Relaxed crystal structures

Y5RhSi3 (P63/mcm), relaxed in r2SCAN:
{"group": "P6_3/mcm", "cell": {"a": 8.665, "c": 6.498}, "sites": [["Y", "4d", "1/3", "2/3", 0], ["Y", "6g", 0.2533, 0, 0.25], ["Si", "6g", 0.5986, 0, 0.25], ["Rh", "2b", 0, 0, 0]]}

Y3RhSi3 (C2/m), relaxed in r2SCAN:
{"group": "C2/m", "cell": {"a": 10.578, "b": 4.227, "c": 13.567, "beta": 110.87}, "sites": [["Y", "4i", 0.4772, 0, 0.124], ["Y", "4i", 0.2567, 0, 0.2723], ["Y", "4i", 0.6019, 0, 0.421], ["Rh", "4i", 0.7528, 0, 0.0834], ["Si", "4i", 0.1319, 0, 0.0438], ["Si", "4i", 0.9518, 0, 0.2628], ["Si", "4i", 0.8865, 0, 0.4243]]}

Y5RhSi4 (P21/m), relaxed in r2SCAN:
{"group": "P2_1/m", "cell": {"a": 8.316, "b": 3.847, "c": 13.639, "beta": 90.9}, "sites": [["Y", "2e", 0.302, 0.25, 0.0109], ["Y", "2e", 0.7103, 0.25, 0.215], ["Y", "2e", 0.1107, 0.25, 0.4151], ["Y", "2e", 0.5136, 0.25, 0.6164], ["Y", "2e", 0.9261, 0.25, 0.8215], ["Rh", "2e", 0.927, 0.25, 0.0529], ["Si", "2e", 0.3327, 0.25, 0.2439], ["Si", "2e", 0.7384, 0.25, 0.4473], ["Si", "2e", 0.1442, 0.25, 0.6421], ["Si", "2e", 0.5491, 0.25, 0.8445]]}

Y4RhSi3 (C2/m), relaxed in r2SCAN:
{"group": "I2/m", "cell": {"a": 13.213, "b": 4.188, "c": 12.725, "beta": 92.38}, "sites": [["Y", "4i", 0.9311, 0, 0.2481], ["Y", "4i", 0.8619, 0, 0.9724], ["Y", "4i", 0.8688, 0, 0.5224], ["Y", "4i", 0.6518, 0, 0.7582], ["Rh", "4i", 0.2887, 0, 0.8297], ["Si", "4i", 0.2979, 0, 0.6366], ["Si", "4i", 0.4746, 0, 0.903], ["Si", "4i", 0.4883, 0, 0.5931]]}

Y8Rh3Si9 (Pm), relaxed in r2SCAN:
{"group": "Pm", "cell": {"a": 10.489, "b": 4.196, "c": 10.117, "beta": 117.85}, "sites": [["Y", "1a", 0.503, 0, 0.178], ["Y", "1a", 0.5102, 0, 0.8331], ["Y", "1b", -0.0039, 0.5, 0.1803], ["Y", "1b", 0.9923, 0.5, 0.826], ["Y", "1a", 0.3022, 0, 0.3837], ["Y", "1a", 0.6768, 0, 0.5997], ["Y", "1b", 0.8119, 0.5, 0.3998], ["Y", "1b", 0.1862, 0.5, 0.6149], ["Rh", "1a", 0.7778, 0, 0.1544], ["Rh", "1a", 0.2301, 0, 0.8817], ["Rh", "1b", 0.2714, 0.5, 0.1214], ["Si", "1b", 0.7086, 0.5, 0.8163], ["Si", "1a", 0.1412, 0, 0.0649], ["Si", "1a", 0.8455, 0, 0.9469], ["Si", "1b", 0.6549, 0.5, 0.0635], ["Si", "1b", 0.3622, 0.5, 0.9365], ["Si", "1a", 0.0121, 0, 0.3904], ["Si", "1a", 0.9944, 0, 0.6294], ["Si", "1b", 0.4974, 0.5, 0.3739], ["Si", "1b", 0.4599, 0.5, 0.5992]]}

Y8Rh3Si8 (Pm), relaxed in r2SCAN:
{"group": "Pm", "cell": {"a": 10.414, "b": 4.214, "c": 10.146, "beta": 118.32}, "sites": [["Y", "1a", 0.503, 0, 0.178], ["Y", "1a", 0.5327, 0, 0.8336], ["Y", "1b", -0.0189, 0.5, 0.1615], ["Y", "1b", 0.9898, 0.5, 0.8183], ["Y", "1a", 0.304, 0, 0.3797], ["Y", "1a", 0.6809, 0, 0.5927], ["Y", "1b", 0.816, 0.5, 0.4017], ["Y", "1b", 0.1954, 0.5, 0.6152], ["Rh", "1a", 0.7767, 0, 0.141], ["Rh", "1a", 0.237, 0, 0.8761], ["Rh", "1b", 0.2644, 0.5, 0.1149], ["Si", "1a", 0.1327, 0, 0.0501], ["Si", "1a", 0.8601, 0, 0.9337], ["Si", "1b", 0.6471, 0.5, 0.0789], ["Si", "1b", 0.371, 0.5, 0.9415], ["Si", "1a", 0.0146, 0, 0.3845], ["Si", "1a", 1.0001, 0, 0.624], ["Si", "1b", 0.4985, 0.5, 0.3713], ["Si", "1b", 0.473, 0.5, 0.5996]]}

Y2Rh (I4/mcm), relaxed in r2SCAN:
{"group": "I4/mcm", "cell": {"a": 6.874, "c": 6.259}, "sites": [["Y", "8h", 0.1804, 0.6804, 0], ["Rh", "4a", 0, 0, 0.25]]}

Y4RhSi (P4/mcc), relaxed in r2SCAN:
{"group": "P4/mcc", "cell": {"a": 6.996, "c": 6.204}, "sites": [["Y", "8m", 0.1739, 0.3168, 0], ["Rh", "2a", 0, 0, 0.25], ["Si", "2c", 0.5, 0.5, 0.25]]}

Y6Rh3Si5 (Cm), relaxed in r2SCAN:
{"group": "Cm", "cell": {"a": 10.615, "b": 4.17, "c": 13.809, "beta": 110.62}, "sites": [["Y", "2a", 0.4772, 0, 0.124], ["Y", "2a", 0.5231, 0, 0.8802], ["Y", "2a", 0.2607, 0, 0.2758], ["Y", "2a", 0.7438, 0, 0.7343], ["Y", "2a", 0.6003, 0, 0.4233], ["Y", "2a", 0.3946, 0, 0.5767], ["Rh", "2a", 0.752, 0, 0.0819], ["Rh", "2a", 0.2466, 0, 0.9176], ["Rh", "2a", 0.8889, 0, 0.4255], ["Si", "2a", 0.1354, 0, 0.0466], ["Si", "2a", 0.8691, 0, 0.9582], ["Si", "2a", 0.9508, 0, 0.2608], ["Si", "2a", 0.0498, 0, 0.7435], ["Si", "2a", 0.1061, 0, 0.5837]]}
